Relaxed structures: W3N on amorphous HfSiO4

The learned potential PET-MAD made the oxide and the electrode by melting and quenching. DFT then relaxed the atoms toward forces of 0.1 eV/Å.

A periodic stack of oxide and electrode (Hf19N23O76Si19W70), relaxed in r2SCAN:
207
Lattice="10.5 0 0 0 10.5 0 0 0 28.1069" pbc="T T T"
O 3.497 0.671 0.063
O 9.834 7.714 0.088
Hf 8.011 6.011 0.343
O 1.12 9.947 0.34
O 4.134 8.441 0.416
O 9.675 2.896 0.553
O 6.716 4.62 0.803
Si 5.36 3.823 1.164
O 4.042 4.868 1.349
O 8.996 0.103 1.372
Hf 0.557 6.806 1.618
O 2.654 6.836 1.795
O 7.249 7.307 1.782
Si 4.318 9.078 1.946
Hf 7.483 9.296 1.865
Si 1.387 10.019 1.946
O 5.67 9.988 1.928
O 9.415 5.758 2.119
Hf 9.542 1.94 2.214
O 0.429 8.767 2.423
O 2.932 9.802 2.358
O 1.491 4.718 2.484
Si 2.959 5.392 2.501
O 0.877 0.929 2.606
O 5.427 3.098 2.588
O 7.771 2.044 3.017
O 4.643 7.898 2.982
O 8.399 8.691 3.589
Si 6.635 2.998 3.708
Hf 7.566 6.473 3.741
O 10.341 2.952 3.824
O 7.245 4.526 3.81
O 0.906 6.813 3.76
O 3.578 5.531 3.992
Hf 0.058 4.971 4.082
Hf 10.194 8.29 4.447
Hf 1.255 1.588 4.722
O 9.22 6.373 4.817
O 1.043 9.916 4.755
Hf 4.462 7.57 4.905
O 6.075 2.387 5.068
O 6.313 7.089 5.063
O 2.981 1.892 5.345
O 1.465 4.583 5.403
O 4.029 9.368 5.449
Si 2.972 5.124 5.555
O 4.083 4.197 6.142
O 3.177 6.603 6.2
O 0.143 1.087 6.312
O 10.128 8.791 6.428
Si 0.647 10.054 6.402
Hf 4.86 2.483 6.658
Si 3.622 9.791 6.96
O 2.042 10.019 7.183
O 4.496 0.583 7.38
N 9.241 5.87 7.779
N 6.465 3.308 7.888
O 4.008 8.536 7.897
N 5.801 6.073 7.999
W 7.511 5.034 8.134
W 3.911 6.494 8.448
N 0.761 3.087 8.479
N 3.914 2.787 8.918
W 2.374 4.21 8.93
W 9.656 7.424 8.885
N 0.792 8.433 9.046
W 9.993 4.556 9.133
N 8.051 8.525 9.155
W 7.702 2.55 9.374
W 5.269 4.322 9.385
W 4.91 0.979 9.474
W 6.478 7.294 9.534
N 8.933 0.877 9.708
W 7.212 10.269 9.722
W 0.083 1.915 9.852
W 1.649 6.701 9.865
W 4.439 8.718 9.949
N 1.465 0.756 10.67
W 7.516 5.101 10.816
W 0.97 9.338 10.755
W 3.733 3.075 11.069
W 3.753 5.987 11.162
W 1.423 4.348 11.276
W 10.01 6.079 11.281
W 8.46 8.2 11.335
W 3.339 0.501 11.471
W 6.247 2.183 11.551
W 9.308 3.335 11.821
N 9.885 9.67 11.771
W 5.958 9.92 11.869
W 8.59 0.801 11.996
W 5.89 7.343 12.214
W 2.948 8.496 12.243
W 1.262 2.079 12.51
W 5.512 4.715 12.63
W 1.319 6.633 13.101
W 8.41 6.115 13.289
W 2.91 4.258 13.455
W 4.484 2.025 13.693
W 7.49 3.36 13.696
W 0.047 9.338 13.658
N 8.742 0.008 13.917
W 2.395 0.161 13.92
W 0.085 4.393 14.017
W 7.662 8.589 14.015
W 3.884 6.594 14.069
W 5.026 9.079 14.242
W 6.831 0.783 14.322
W 9.7 1.876 14.689
W 6.426 6.419 14.922
W 10.066 7.135 15.247
W 2.055 2.644 15.284
W 2.28 8.341 15.38
W 4.775 4.301 15.649
N 5.258 2.108 15.703
W 8.396 4.662 15.794
W 1.956 5.599 15.812
W 8.871 9.993 15.946
W 4.109 0.087 16.067
N 0.353 8.991 16.059
W 1.012 0.445 16.241
W 7.269 2.314 16.45
W 4.661 7.481 16.678
W 7.963 7.441 16.85
N 2.803 1.479 16.884
W 10.408 3.325 16.925
W 6.58 9.944 17.023
N 3.124 8.975 17.119
W 4.63 2.324 17.697
W 6.309 5.268 17.706
N 1.615 5.609 17.784
W 10.094 5.958 17.85
W 9.31 1.267 18.032
W 10.361 9.023 18.017
W 3.46 4.885 18.091
W 1.666 2.061 18.333
W 2.134 7.522 18.285
N 0.612 0.313 18.443
N 8.003 6.164 18.639
W 8.373 3.959 18.692
W 4.437 9.336 18.657
W 6.649 1.347 18.948
N 3.204 3.183 18.945
W 6.838 8.038 18.97
N 0.268 7.421 19.071
N 6.309 9.966 19.197
N 8.324 2.108 19.538
W 4.602 6.665 19.518
N 3.329 8.182 19.753
O 8.131 7.996 20.596
O 8.402 4.479 20.903
Hf 7.191 6.125 20.93
O 10.135 9.733 20.956
O 5.181 5.838 21.26
O 1.899 1.482 21.558
Si 9.316 8.504 21.586
Hf 0.109 0.826 21.99
O 10.247 7.274 22.049
O 9.424 2.328 22.217
O 3.777 3.318 22.246
Si 8.924 3.839 22.313
O 1.962 5.966 22.447
Hf 3.759 5.249 22.517
Si 3.016 1.956 22.631
O 10.146 4.747 22.842
O 7.37 6.797 22.849
O 8.589 9.101 22.919
O 4.053 0.764 22.958
Si 0.446 6.146 22.953
O 7.665 3.908 23.355
O 6.017 9.097 23.366
Si 7.365 8.233 23.561
O 0.258 0.122 23.789
O 2.18 2.22 24.033
O 4.862 6.043 24.015
O 6.725 1.553 24.107
Hf 5.365 0.205 24.243
O 0.451 6.525 24.54
Si 7.04 3.064 24.583
O 3.148 4.492 24.725
Si 2.211 3.261 25.246
O 5.691 3.784 25.15
Si 4.654 5.026 25.226
O 7.678 8.258 25.188
Si 0.572 10.385 25.32
O 0.727 3.722 25.601
O 2.15 10.343 25.604
O 8.071 2.983 25.824
O 10.453 8.949 25.942
O 4.623 0.981 26.011
O 5.358 9.071 26.111
O 10.215 0.86 26.383
Hf 0.403 6.962 26.407
Si 6.803 8.408 26.54
O 2.416 7.812 26.611
O 2.855 2.796 26.657
Hf 9.7 3.373 26.747
O 4.461 5.557 26.722
Hf 3.495 9.665 26.873
O 9.375 5.366 27.02
Si 4.042 1.875 27.248
O 6.793 6.958 27.235
O 7.625 9.344 27.676
Hf 9.731 9.832 27.705
O 1.38 5.949 27.934
Hf 3.318 6.601 27.909
O 5.059 2.814 28.059

A periodic stack of oxide and electrode (Hf19N23O76Si19W70), relaxed in r2SCAN:
207
Lattice="10.5 0 0 0 10.5 0 0 0 26.9931" pbc="T T T"
O 6.933 5.201 0.016
O 5.005 3.482 0.056
Si 3.434 3.929 0.064
Si 6.623 3.622 0.229
Si 6.155 6.629 0.164
O 3.106 8.226 0.219
Si 2.585 9.758 0.244
O 10.382 6.264 0.683
O 7.112 7.773 0.721
O 6.304 0.077 0.846
Si 3.387 6.778 0.947
Si 10.099 10.151 0.921
O 3.563 0.246 1.103
O 1.229 9.841 1.208
O 4.957 6.562 1.284
O 2.914 3.453 1.532
O 7.309 3.117 1.585
O 10.405 3.596 1.639
O 9.258 9.037 1.68
O 10.089 1.036 1.776
Si 5.003 0.303 1.853
Hf 7.347 9.115 2.134
O 2.471 6.67 2.264
Hf 0.192 5.34 2.419
Hf 8.934 2.655 2.594
O 5.117 1.572 2.8
O 5.117 9.46 2.786
O 7.912 0.421 3.121
Hf 1.198 0.706 3.118
Si 2.913 3.525 3.135
O 1.772 4.57 3.593
O 9.134 4.576 3.554
O 2.652 1.997 3.708
O 6.937 8.127 3.832
O 4.261 3.893 3.95
O 0.512 6.808 4.113
O 10.408 1.887 4.171
Hf 2.635 6.529 4.324
O 4.678 6.744 4.308
O 1.134 9.873 4.369
O 7.743 2.537 4.471
Si 7.649 0.889 4.644
Hf 4.625 1.76 4.74
Hf 4.927 8.881 4.762
O 6.179 0.375 5.096
O 3.01 8.312 5.103
O 7.116 5.785 5.218
Si 7.375 7.406 5.216
O 3.745 0.089 5.425
O 8.892 7.86 5.407
Hf 8.545 4.25 5.513
Si 10.272 7.02 5.546
Hf 5.074 5.128 5.588
O 8.832 0.467 5.678
Si 10.148 1.449 5.758
O 3.053 5.518 6.042
O 5.365 3.101 6.055
O 9.854 5.579 6.125
O 6.249 8.077 6.21
Hf 2.046 9.656 6.369
O 0.938 0.873 6.476
O 9.685 2.846 6.474
O 0.773 7.802 6.559
N 5.277 5.519 7.588
N 2.5 3.238 7.758
W 6.205 3.357 7.91
W 3.092 5.024 8.026
N 3.396 8.879 8.08
W 6.211 7.56 8.321
W 8.724 3.052 8.419
N 5.39 1.684 8.467
N 1.19 5.665 8.518
N 0.027 9.574 8.476
W 0.22 7.385 8.613
N 6.656 9.642 8.559
W 4.666 10.288 8.772
W 2.521 1.62 8.887
W 0.771 3.725 8.899
W 8.609 9.276 8.969
N 7.528 4.546 9.075
W 10.357 0.916 9.341
W 1.915 9.439 9.327
W 8.129 6.45 9.434
W 7.291 1.109 9.463
W 5.437 5.213 9.62
N 3.513 5.911 9.74
W 4.144 7.844 10.086
W 4.808 2.369 10.377
N 0.803 7.777 10.402
W 6.519 9.143 10.681
W 0.568 5.709 10.787
W 7.391 3.499 10.884
W 2.072 3.047 11.014
W 3.781 0.025 11.181
W 9.927 3.042 11.214
W 9.479 8.282 11.279
W 1.099 0.506 11.608
W 6.471 6.644 11.608
N 3.912 3.748 11.673
W 8.779 0.56 11.802
W 3.572 5.874 11.786
W 1.888 8.38 11.926
W 8.789 5.312 12.202
W 6.178 0.949 12.332
W 5.643 4.129 12.69
W 4.646 8.486 12.75
W 3.494 2.115 13.058
W 7.613 8.716 13.102
W 1.137 4.7 13.211
W 7.917 2.788 13.619
W 10.14 6.998 13.596
W 0.621 2.156 13.659
N 3.002 5.492 13.756
W 10.473 9.773 13.849
W 2.889 10.213 13.959
W 2.164 7.205 14.276
W 4.897 6.431 14.352
W 7.64 6.027 14.497
W 8.251 0.423 14.717
W 5.501 1.613 14.825
W 5.824 9.487 14.926
W 3.581 3.961 15.035
W 9.526 4.236 14.99
N 1.243 10.46 15.277
W 6.277 4.018 15.445
W 8.542 8.336 15.535
N 4.031 10.445 15.622
W 2.731 1.652 15.907
W 10.49 1.554 16.117
N 1.575 7.73 16.161
W 10.48 6.403 16.32
W 3.579 8.422 16.306
W 1.775 4.331 16.845
W 0.42 9.347 16.847
W 7.979 2.386 16.893
W 6.36 7.848 16.976
W 7.576 5.527 17.129
W 4.495 5.698 17.111
W 4.914 2.722 17.289
W 4.983 0.039 17.408
W 7.784 10.236 17.48
N 5.992 4.422 17.611
N 6.502 1.421 17.873
W 9.858 3.898 17.907
N 3.457 1.316 18.003
N 9.366 5.768 18.026
N 2.823 5.367 18.128
W 2.134 7.182 18.055
W 9.112 7.73 18.109
W 2.342 10.032 18.415
W 1.708 2.314 18.469
N 6.273 9.235 18.517
W 10.08 0.967 18.564
N 9.428 9.59 18.553
W 4.523 8.335 18.786
N 2.624 8.468 19.529
O 9.139 4.198 20.057
O 8.922 6.987 20.421
O 2.082 2.397 20.538
O 9.912 1.015 20.693
Hf 0.039 2.949 20.821
Si 8.375 5.42 20.803
O 6.792 5.297 20.913
O 7.481 0.462 21.566
O 3.74 4.077 21.673
O 5.852 2.546 21.945
Si 8.963 0.892 22.016
Si 2.71 2.921 21.958
Si 9.594 7.125 21.959
O 0.669 7.34 22.085
Hf 5.594 4.499 22.299
O 9.163 5.546 22.274
O 9.056 2.51 22.444
Si 6.284 1.107 22.465
O 1.259 3.598 22.514
O 5.097 0.039 22.629
O 8.75 8.13 22.869
O 3.016 1.835 23.133
O 9.6 0.017 23.169
O 6.324 7.592 23.431
O 1.777 9.699 23.376
O 4.497 5.749 23.544
Hf 1.768 7.634 23.702
O 6.95 4.346 23.78
Hf 3.588 0.014 23.895
O 7.073 1.409 23.925
Si 7.724 8.023 24.13
O 3.768 8.214 24.053
Si 4.992 7.106 24.216
Hf 8.303 3.174 24.301
Hf 1.137 3.659 24.577
O 1.3 5.815 24.596
O 0.187 1.939 24.733
Hf 0.315 10.426 24.697
O 0.413 8.189 25.05
O 7.456 9.388 24.952
O 9.767 4.375 25.141
O 8.347 6.937 25.149
O 4.858 0.358 25.405
Hf 6.698 0.486 25.748
Hf 10.12 6.368 25.757
O 5.411 7.033 25.779
O 2.223 10.362 25.797
O 2.597 3.28 25.855
O 7.321 2.602 26.102
O 9.686 10.381 26.399
O 3.085 5.527 26.939

A periodic stack of oxide and electrode (Hf19N23O76Si19W70), relaxed in r2SCAN:
207
Lattice="10.5 0 0 0 10.5 0 0 0 26.7427" pbc="T T T"
O 5.949 1.095 0.101
Hf 5.584 3.171 0.209
Si 1.581 7.048 0.332
O 8.818 8.284 0.293
O 5.432 6.499 0.367
O 3.7 10.354 0.454
O 9.169 0.681 0.599
O 5.945 9.04 0.619
O 1.541 8.513 1.004
Si 5.206 10.434 1.009
O 3.923 4.435 1.055
Hf 1.985 0.15 1.353
O 8.865 6.031 1.454
Si 5.532 7.691 1.467
O 0.075 3.783 1.7
O 1.83 6.11 1.68
O 2.519 1.957 1.898
Hf 2.015 3.87 1.913
O 6.399 3.814 2.019
Si 9.204 0.781 2.225
O 4.109 7.877 2.187
O 6.724 7.435 2.493
O 5.294 0.209 2.573
Hf 8.905 4.162 2.646
Hf 8.557 8.025 2.643
O 0.288 0.527 2.7
O 8.401 9.96 2.696
O 8.668 2.187 2.788
Hf 2.256 7.628 3.016
O 2.497 9.69 3.218
O 0.218 7.911 3.427
Si 5.862 4.146 3.541
O 4.98 5.517 3.656
O 2.158 4.104 3.833
O 5.121 2.916 4.248
O 9.865 4.971 4.185
Hf 4.692 9.885 4.272
O 7.264 4.484 4.352
Hf 1.326 0.396 4.551
O 8.558 7.986 4.643
O 2.968 6.818 4.669
O 5.183 8.054 4.832
Si 4.579 6.568 4.856
Si 10.125 8.152 4.977
O 3.246 0.582 5.141
O 0.875 2.198 5.129
Si 1.857 3.486 5.294
O 5.771 0.347 5.491
O 0.264 9.542 5.507
Si 10.209 5.38 5.7
O 0.098 6.929 5.905
Hf 4.726 1.973 5.959
O 3.131 3.16 6.173
O 1.047 4.601 6.232
O 5.22 5.828 6.212
Hf 6.967 4.731 6.433
O 8.979 4.975 6.694
O 6.359 2.928 6.761
N 2.699 0.305 8.039
W 5.058 5.807 8.442
N 4.05 7.634 8.381
N 0.179 3.259 8.517
W 1.522 4.871 8.491
N 1.714 6.871 8.51
N 7.037 5.209 8.636
N 9.358 7.783 8.597
W 2.448 8.867 8.594
N 10.478 0.283 8.895
W 1.393 1.641 8.93
W 6.333 2.927 8.868
W 9.005 4.609 8.886
W 9.139 1.903 8.999
W 4.098 0.725 9.347
W 7.643 7.09 9.435
N 7.102 9.121 9.385
W 9.118 9.55 9.544
W 5.133 8.67 9.638
W 6.751 0.607 9.833
W 3.62 3.955 9.813
W 0.169 6.939 9.796
W 3.155 6.552 10.026
W 0.376 3.95 10.608
W 6.204 4.988 10.693
W 8.119 2.94 11.034
W 2.295 9.286 11.023
W 2.494 1.602 11.224
W 10.246 0.972 11.311
N 7.511 6.458 11.359
W 5.31 2.384 11.464
W 7.33 8.545 11.569
N 8.825 9.999 11.581
N 3.471 3.221 11.958
W 10.3 8.626 11.971
W 4.949 10.399 11.98
W 9.181 5.489 12.145
W 4.436 7.828 12.108
W 1.801 6.501 12.317
W 7.494 0.79 12.673
W 4.228 4.956 12.665
W 1.608 3.851 12.961
W 6.547 6.288 13.191
N 10.455 6.968 13.227
W 9.63 2.926 13.325
W 6.816 3.5 13.256
W 1.324 0.608 13.366
N 2.817 7.87 13.477
W 3.646 2.39 13.956
W 6.245 8.997 14.002
W 8.771 7.794 14.119
W 3.439 9.692 14.141
N 8.138 9.799 14.247
W 0.999 8.385 14.609
W 5.746 1.205 14.728
W 0.39 5.577 14.707
W 4.113 6.883 14.749
W 9.878 0.019 14.872
W 8.308 4.858 14.995
W 0.871 2.559 15.439
W 5.528 4.29 15.413
W 2.89 4.528 15.518
N 9.3 3.011 15.582
N 2.051 6.598 15.56
W 6.646 7.046 15.754
W 2.088 0.359 16.222
W 7.417 2.537 16.291
W 5.064 9.433 16.317
W 7.787 9.742 16.422
W 9.242 7.131 16.624
W 2.769 8.326 16.718
W 4.143 1.849 16.822
W 9.69 1.289 17.162
W 9.818 4.288 17.218
W 0.322 9.144 17.316
W 1.2 6.195 17.406
W 4.412 6.217 17.404
W 7.197 5.29 17.596
W 1.774 3.362 17.707
N 2.939 4.965 17.748
W 6.342 0.743 18.043
N 4.496 8.093 18.103
W 5.386 3.652 18.221
W 6.578 7.986 18.231
N 0.081 7.471 18.484
W 4.073 9.94 18.64
N 10.175 0.041 18.651
W 7.745 2.995 19.036
N 8.754 4.697 19.003
W 8.421 9.911 19.071
W 8.946 6.651 19.155
Si 3.516 2.063 19.274
N 7.567 1.013 19.836
O 1.97 2.472 19.835
N 7.953 8.181 19.806
O 4.466 3.292 20.059
O 3.856 0.773 20.293
O 3.297 8.871 20.436
O 7.185 3.242 21.024
O 1.794 6.517 21.197
Si 3.064 7.525 21.28
O 4.472 6.722 21.469
O 9.93 1.988 21.743
Hf 8.037 1.483 21.81
Hf 1.338 2.214 21.765
Hf 5.355 3.328 21.874
Hf 3.68 10.291 22.068
O 1.688 0.231 22.399
O 1.42 4.114 22.424
O 8.096 10.079 22.406
O 3.551 2.234 22.536
Si 1.095 5.69 22.46
O 10.015 5.983 22.583
O 5.545 9.621 22.596
O 6.326 5.219 22.709
O 2.856 8.318 22.739
O 6.139 1.758 22.895
O 4.045 4.646 22.901
Si 4.931 6.036 22.874
O 7.371 7.534 23.001
Si 7.025 9.083 23.072
Hf 8.25 5.765 23.476
O 8.319 3.727 23.745
O 1.913 6.175 23.809
O 1.431 2.104 24.143
O 4.457 6.983 24.117
O 3.708 0.042 24.154
Si 2.86 7.446 24.215
Hf 3.193 3.425 24.302
Hf 1.541 10.366 24.423
Hf 5.583 0.683 24.533
O 6.903 9.508 24.708
O 10.134 9.895 24.716
O 7.871 1.34 24.877
Si 8.34 2.883 25.116
O 2.117 8.562 25.091
O 4.557 2.296 25.211
O 8.412 6.157 25.392
O 4.635 4.639 25.481
Si 0.88 2.45 25.68
O 9.859 2.893 25.703
Hf 8.607 10.044 25.855
O 1.956 3.582 26.079
O 7.31 3.534 26.192
O 2.909 6.546 26.193
O 1.24 0.949 26.279
O 0.243 6.588 26.332
Si 4.172 5.612 26.678
Si 9.158 6.699 26.716

A periodic stack of oxide and electrode (Hf19N23O76Si19W70), relaxed in r2SCAN:
207
Lattice="10.5 0 0 0 10.5 0 0 0 27.7022" pbc="T T T"
O 9.374 3.484 0.029
O 5.039 8.219 0.347
Si 8.851 8.843 0.333
O 2.149 3.11 0.497
Hf 7.632 4.16 0.666
O 6.558 6.131 0.73
O 2.051 7.727 0.661
O 1.538 0.31 0.833
O 8.486 10.38 0.819
Hf 0.256 4.22 1.17
O 4.4 1.528 1.253
O 9.223 7.897 1.57
Hf 5.236 9.614 1.697
O 7.709 2.402 1.81
Si 8.024 0.841 2.006
Hf 2.36 1.707 1.95
O 8.997 5.029 1.951
Si 2.042 7.096 2.143
O 5.809 4.265 2.204
O 0.863 5.969 2.383
O 6.524 0.451 2.511
O 3.52 6.564 2.518
O 3.48 9.934 2.471
O 0.613 2.659 2.614
Hf 5.503 6.171 2.739
Hf 5.626 2.42 3.014
O 5.957 8.326 2.96
Hf 9.409 6.622 3.129
O 1.488 8.353 3.118
O 9.025 0.54 3.284
O 3.573 2.77 3.368
O 7.453 6.334 3.633
Si 2.434 9.564 3.667
O 1.858 0.613 3.873
O 8.97 8.369 4.209
Hf 0.12 1.795 4.448
O 6.735 3.142 4.416
O 5.017 1.151 4.585
Si 8.939 9.934 4.574
O 5.187 6.551 4.769
Hf 6.888 7.829 4.948
O 3.15 9.045 4.976
O 9.835 5.643 5.076
O 7.424 9.942 5.188
O 10.186 0.037 5.347
O 9.163 2.729 5.287
Hf 3.407 2.177 5.359
O 1.439 2.928 5.568
Si 7.638 3.046 5.713
O 2.216 6.094 5.76
Hf 3.728 7.422 5.926
Hf 5.737 0.188 6.24
Si 8.782 5.674 6.34
O 5.478 8.617 6.324
O 4.25 3.613 6.386
O 7.69 4.482 6.44
Hf 1.115 4.745 6.527
O 7.952 7.05 6.501
O 7.04 1.854 6.665
O 3.843 0.83 6.792
O 9.895 5.364 7.536
N 2.966 8.353 7.783
N 9.479 0.374 8.035
W 4.138 3.852 8.262
N 2.234 4.556 8.309
N 5.943 10.47 8.274
W 7.756 1.04 8.547
W 2.859 6.524 8.601
W 4.923 8.513 8.675
N 1.952 0.845 8.896
W 4.059 0.798 8.888
N 5.214 2.487 9.128
W 5.467 5.831 9.113
N 7.488 5.351 9.198
W 7.468 7.478 9.175
W 9.343 9.272 9.313
W 2.201 9.36 9.323
W 0.041 1.365 9.41
N 8.854 2.583 9.619
W 9.557 5.821 9.578
W 6.992 3.366 9.819
N 0.845 2.994 10.158
W 6.494 9.931 10.164
W 1.421 4.889 10.274
W 0.638 7.593 10.383
W 2.365 1.712 10.848
W 3.376 7.098 10.925
W 8.287 1.074 11.192
W 5.208 1.772 11.167
N 3.611 3.154 11.234
W 4.615 4.826 11.301
W 3.925 9.731 11.287
W 9.689 3.504 11.377
W 5.939 7.615 11.381
W 7.591 5.446 11.514
W 8.556 8.285 11.558
W 0.193 10.295 11.574
N 0.985 4.572 12.211
W 10.086 6.046 12.505
W 6.928 3.038 12.707
W 1.542 8.398 12.758
W 6.342 10.228 13.017
W 2.009 0.704 13.164
N 5.382 1.531 13.251
W 2.535 5.622 13.277
N 3.2 9.624 13.259
W 3.948 3.053 13.37
W 4.471 8.026 13.478
W 9.306 1.827 13.59
W 5.71 5.389 13.584
W 1.059 3.242 13.71
W 8.831 9.763 13.695
W 7.514 7.388 13.871
W 8.662 4.603 14.308
N 7.722 2.694 14.556
W 10.247 7.341 14.704
N 1.383 8.759 14.747
N 9.472 0.45 15.383
W 4.853 1.448 15.377
W 3.494 9.664 15.4
W 6.301 3.788 15.628
W 3.488 4.356 15.649
W 2.364 7.169 15.558
W 6.261 9.151 15.584
W 2.256 1.961 15.701
W 0.719 4.908 15.728
W 4.955 6.725 15.752
W 7.566 1.087 16.002
W 0.727 10.114 16.024
W 10.214 2.329 16.116
W 7.489 6.408 16.353
W 8.788 8.96 16.381
W 0.301 7.121 17.343
W 8.774 4.308 17.383
W 4.998 10.427 17.532
N 10.493 5.218 17.745
W 5.524 4.785 17.788
W 3.885 2.367 17.896
W 3.001 6.27 17.903
W 6.536 2.327 18.049
W 1.425 3.829 17.986
W 2.507 9.114 17.999
N 3.481 4.342 18.095
W 5.392 7.872 18.152
W 1.373 1.124 18.268
N 3.292 0.503 18.496
W 9.185 1.938 18.472
W 7.424 9.951 18.458
W 10.271 9.404 18.593
W 8.444 7.273 18.738
N 3.637 7.751 18.984
N 6.891 8.219 19.312
N 10.361 0.65 19.462
N 7.5 1.206 19.532
O 9.129 5.948 19.971
O 1.127 4.699 20.433
Si 10.086 5.118 20.935
Si 7.161 0.865 21.186
O 3.637 3.735 21.235
O 9.386 3.714 21.285
O 5.619 1.25 21.592
Si 2.312 4.582 21.595
O 7.529 9.839 21.565
O 6.757 3.884 21.819
O 2.694 6.119 21.943
O 8.147 1.691 22.205
Si 8.205 3.296 22.282
O 10.223 5.961 22.298
Hf 5.129 2.982 22.361
O 1.603 3.892 22.9
O 2.591 8.639 22.857
Si 2.666 7.077 23.238
Hf 8.032 9.077 23.276
O 9.811 8.277 23.43
O 2.626 1.571 23.569
O 6.607 7.79 23.569
Si 10.282 6.759 23.689
O 8.525 3.795 23.796
Si 2.443 3.11 24.047
O 3.963 3.769 24.005
O 4.09 6.806 24.008
Hf 3.011 10.174 24.001
O 6.376 5.306 24.149
O 1.348 6.715 24.172
O 4.924 10.048 24.249
O 6.089 2.428 24.275
Si 5.652 6.807 24.365
Si 7.983 4.976 24.738
O 9.123 6.129 24.705
O 7.813 10.367 24.68
Hf 6.135 0.654 25.21
O 1.808 3.316 25.508
Hf 5.326 3.861 25.654
O 2.358 9.687 25.713
O 5.75 6.884 25.966
O 4.355 1.921 26.113
O 7.411 4.575 26.195
O 3.795 4.617 26.648
Si 2.272 4.111 26.869
O 10.054 8.988 26.982
O 7.553 8.288 27.23
O 5.9 0.291 27.288
O 1.161 5.168 27.337
O 6.086 2.971 27.436
Si 6.242 7.361 27.423
Hf 1.427 9.274 27.377
Si 5.096 1.684 27.527
